Relaxed point defects in Sb4As2Se3 (C2/m)

Each is one defect in a periodic cell, named by the atoms that it adds and removes. Nearby atoms may have rearranged, and its site needn't be the most stable one. Unless it was free, the lattice is the bulk crystal's, which may come from another functional.

Sb in place of one Se atom (As12Sb25Se17, charge -1), loosely relaxed in r2SCAN+rVV10:
54
Lattice="1.0108 5.9661 8.9937 -1.0108 5.9661 -8.9937 -13.9998 0 -0.6903" pbc="T T T"
Se -1.017 5.965 -8.952
Sb -10.103 5.976 -8.481
Se -4.859 5.971 -7.394
Sb -14.31 5.968 -6.891
As -8.983 5.97 -5.809
As -1.978 3.968 -5.497
As -1.983 7.969 -5.494
As -12.924 5.961 -4.185
As -6.044 3.94 -3.827
As -6.043 7.982 -3.824
Sb -7.765 1.966 -3.188
Sb -7.727 5.963 -3.195
Sb -7.766 9.963 -3.189
Sb -0.615 3.97 -2.866
Sb -0.613 7.956 -2.863
Se -10.166 3.965 -2.226
Se -10.166 7.955 -2.236
Sb -3.016 5.962 -2.123
Se -3.148 1.954 -1.914
Se -3.152 9.971 -1.904
Sb -11.918 5.96 -1.555
Sb -11.96 1.976 -1.543
Sb -11.946 9.945 -1.544
Sb -4.911 3.936 -1.271
Sb -4.916 7.979 -1.264
Se -7.093 1.957 -0.343
Se -7.009 5.964 -0.33
Se -7.093 9.981 -0.343
Se -0.009 3.977 -0.006
Se -0.005 7.955 0.001
Sb -9.124 3.973 0.536
Sb -9.116 7.965 0.531
Sb -2.159 5.968 0.668
Sb -2.108 1.998 0.897
Sb -2.112 9.943 0.897
Se -10.855 5.968 1.243
Se -10.85 2.004 1.28
Se -10.86 9.932 1.257
Se -3.854 3.978 1.537
Se -3.851 7.958 1.541
Sb -13.274 3.997 2.14
Sb -13.278 7.934 2.133
Sb -6.288 1.982 2.48
Sb -6.284 5.969 2.455
Sb -6.29 9.954 2.476
As -7.975 3.988 3.137
As -7.979 7.955 3.131
As -0.948 5.97 3.531
As -11.904 3.996 4.795
As -11.897 7.924 4.808
As -5.024 5.962 5.176
Sb 0.325 5.964 6.042
Se -9.128 5.967 6.826
Sb -3.911 5.963 7.756

Se in place of one As atom (As23Sb48Se37, charge +1), relaxed in r2SCAN+rVV10:
108
Lattice="-13.9998 0 -0.6903 5.9891 -11.9321 -8.6485 -5.9891 -11.9321 8.6485" pbc="T T T"
Se -8.028 -11.931 -9.294
Sb -3.094 -11.935 -8.147
Se -4.829 -13.921 -7.432
Se -4.83 -9.943 -7.429
Se 2.164 -11.931 -7.085
Sb -7.387 -11.922 -6.529
Sb -0.4 -13.91 -6.099
Sb -0.402 -9.929 -6.098
As -9.094 -13.9 -5.807
As -9.086 -9.921 -5.807
As -2.12 -15.89 -5.438
As -2.116 -11.912 -5.435
As -2.119 -7.929 -5.437
As -5.977 -15.926 -3.867
As -5.983 -7.983 -3.871
Se -6.07 -11.953 -3.795
As 1.086 -17.916 -3.558
As 1.083 -13.943 -3.556
As 1.085 -9.964 -3.555
As 1.084 -5.989 -3.56
Sb -7.663 -17.94 -3.221
Sb -7.776 -14.017 -3.185
Sb -7.781 -9.876 -3.189
Sb -7.664 -5.951 -3.215
Sb -0.63 -19.896 -2.885
Sb -0.637 -15.921 -2.884
Sb -0.633 -11.944 -2.883
Sb -0.635 -7.968 -2.884
Sb -0.634 -3.992 -2.889
Se -10.203 -19.895 -2.262
Se -10.149 -15.895 -2.266
Se -10.151 -7.971 -2.264
Se -10.202 -3.968 -2.262
Se -10.203 -11.933 -2.241
Se -3.197 -17.891 -1.912
Se -3.198 -13.922 -1.912
Se -3.194 -9.944 -1.907
Se -3.194 -5.972 -1.912
Sb -11.925 -21.881 -1.528
Sb -11.925 -17.927 -1.531
Sb -11.923 -13.924 -1.529
Sb -11.923 -9.933 -1.527
Sb -11.924 -5.932 -1.535
Sb -11.923 -1.971 -1.529
Sb -4.931 -19.868 -1.182
Sb -4.923 -15.903 -1.172
Sb -4.922 -7.954 -1.171
Sb -4.926 -3.985 -1.183
Sb -4.877 -11.927 -1.059
Se -13.98 -19.867 -0.706
Se -13.984 -11.932 -0.7
Se -13.982 -3.993 -0.699
Se -7.001 -21.875 -0.345
Se -7.01 -17.9 -0.343
Se -7.018 -13.92 -0.34
Se -7.015 -9.942 -0.332
Se -7.003 -5.966 -0.339
Se -7.001 -1.988 -0.346
Se -0.015 -15.911 0.002
Se -0.014 -7.951 0.002
Sb -9.086 -19.892 0.499
Sb -9.095 -15.915 0.501
Sb -9.101 -11.936 0.495
Sb -9.096 -7.959 0.506
Sb -9.087 -3.98 0.496
Sb -2.118 -21.869 0.823
Sb -2.094 -17.9 0.84
Sb -2.062 -13.945 0.837
Sb -2.065 -9.927 0.837
Sb -2.092 -5.969 0.838
Sb -2.116 -2.003 0.826
Se -10.831 -17.906 1.209
Se -10.832 -13.923 1.217
Se -10.832 -9.941 1.22
Se -10.833 -5.959 1.204
Se -3.838 -19.883 1.565
Se -3.808 -15.907 1.574
Se -3.824 -11.931 1.565
Se -3.811 -7.956 1.566
Se -3.837 -3.982 1.564
Sb -13.364 -19.862 2.194
Sb -13.378 -15.9 2.204
Sb -13.379 -11.917 2.194
Sb -13.378 -7.939 2.203
Sb -13.368 -3.972 2.192
Sb -6.388 -17.884 2.544
Sb -6.389 -5.955 2.547
Sb -6.394 -13.916 2.554
Sb -6.393 -9.92 2.554
As -15.102 -17.881 2.863
As -15.1 -13.897 2.862
As -15.101 -9.921 2.864
As -15.102 -5.94 2.862
As -8.114 -15.892 3.219
As -8.11 -11.91 3.228
As -8.115 -7.93 3.22
As -11.906 -15.928 4.749
As -11.905 -11.955 4.747
As -11.903 -7.982 4.747
As -4.902 -13.943 5.087
As -4.9 -9.965 5.09
Sb -13.62 -13.932 5.425
Sb -13.619 -9.958 5.425
Sb -6.63 -11.944 5.725
Se -16.176 -11.93 6.393
Se -9.175 -13.921 6.755
Se -9.174 -9.939 6.758
Sb -10.929 -11.928 7.467

As in place of one Se atom (As25Sb48Se35, charge -1), relaxed in r2SCAN+rVV10:
108
Lattice="-13.9998 0 -0.6903 5.9891 -11.9321 -8.6485 -5.9891 -11.9321 8.6485" pbc="T T T"
Sb -3.104 -11.936 -8.156
Se -4.836 -13.923 -7.419
Se -4.838 -9.945 -7.415
Se 2.227 -11.934 -7.113
Sb -7.397 -11.919 -6.521
Sb -0.367 -13.904 -6.119
Sb -0.37 -9.933 -6.117
As -9.103 -13.899 -5.805
As -9.102 -9.924 -5.806
As -2.074 -15.882 -5.441
As -2.091 -11.911 -5.444
As -2.078 -7.938 -5.437
As -5.927 -15.932 -3.906
As -5.911 -11.954 -3.906
As -5.926 -7.979 -3.904
As 1.098 -17.921 -3.556
As 1.097 -5.991 -3.555
As 1.089 -13.94 -3.547
As 1.087 -9.969 -3.548
Sb -7.65 -17.917 -3.218
Sb -7.636 -13.924 -3.239
Sb -7.639 -9.966 -3.238
Sb -7.649 -5.973 -3.224
Sb -0.625 -19.893 -2.882
Sb -0.629 -15.924 -2.881
Sb -0.636 -11.946 -2.884
Sb -0.633 -7.967 -2.879
Sb -0.623 -3.997 -2.88
Se -10.18 -15.9 -2.255
Se -10.195 -11.934 -2.266
Se -10.166 -19.87 -2.223
Se -10.176 -7.965 -2.248
Se -10.169 -3.996 -2.224
Se -3.196 -17.896 -1.917
Se -3.194 -13.92 -1.924
Se -3.191 -9.943 -1.922
Se -3.194 -5.969 -1.919
Sb -12.01 -21.919 -1.468
Sb -11.894 -17.891 -1.544
Sb -11.922 -13.914 -1.53
Sb -11.921 -9.946 -1.529
Sb -11.895 -5.967 -1.54
Sb -12.007 -1.941 -1.468
Sb -4.912 -19.879 -1.163
Sb -4.933 -15.899 -1.202
Sb -4.938 -11.929 -1.22
Sb -4.929 -7.956 -1.203
Sb -4.909 -3.975 -1.164
Se -7.001 -21.882 -0.345
Se -7.002 -17.901 -0.347
Se -6.998 -13.924 -0.343
Se -7.003 -9.941 -0.349
Se -7 -5.964 -0.343
Se -7.002 -1.984 -0.345
Se -0.003 -19.873 0.001
Se -0.001 -15.902 0.001
Se -0.001 -11.933 0.002
Se -0.002 -7.964 0.001
Se 0.001 -3.992 -0.001
As 0 -0.001 0.001
Sb -9.093 -19.89 0.474
Sb -9.072 -15.91 0.514
Sb -9.062 -11.937 0.53
Sb -9.068 -7.967 0.513
Sb -9.088 -3.987 0.474
Sb -1.994 -21.924 0.781
Sb -2.082 -13.918 0.839
Sb -2.08 -9.952 0.84
Sb -1.993 -1.947 0.781
Sb -2.108 -17.9 0.85
Sb -2.108 -5.974 0.855
Se -10.808 -17.896 1.229
Se -10.81 -13.922 1.232
Se -10.808 -9.946 1.234
Se -10.806 -5.97 1.227
Se -3.833 -19.871 1.535
Se -3.835 -3.994 1.534
Se -3.825 -15.901 1.559
Se -3.808 -11.932 1.576
Se -3.822 -7.965 1.565
Sb -13.379 -19.867 2.191
Sb -13.37 -15.897 2.191
Sb -13.366 -11.92 2.196
Sb -13.373 -7.941 2.192
Sb -13.378 -3.972 2.194
Sb -6.353 -17.892 2.535
Sb -6.352 -5.949 2.529
Sb -6.363 -13.901 2.55
Sb -6.365 -9.941 2.55
As -15.099 -17.874 2.865
As -15.091 -13.897 2.857
As -15.091 -9.925 2.857
As -15.101 -5.945 2.867
As -8.077 -15.887 3.215
As -8.09 -11.911 3.217
As -8.076 -7.934 3.217
As -11.924 -15.928 4.748
As -11.912 -11.954 4.757
As -11.928 -7.984 4.753
As -4.901 -13.941 5.117
As -4.9 -9.966 5.116
Sb -13.632 -13.934 5.428
Sb -13.636 -9.961 5.43
Sb -6.604 -11.946 5.833
Se -16.228 -11.931 6.424
Se -9.165 -13.92 6.726
Se -9.167 -9.944 6.73
Sb -10.898 -11.93 7.466
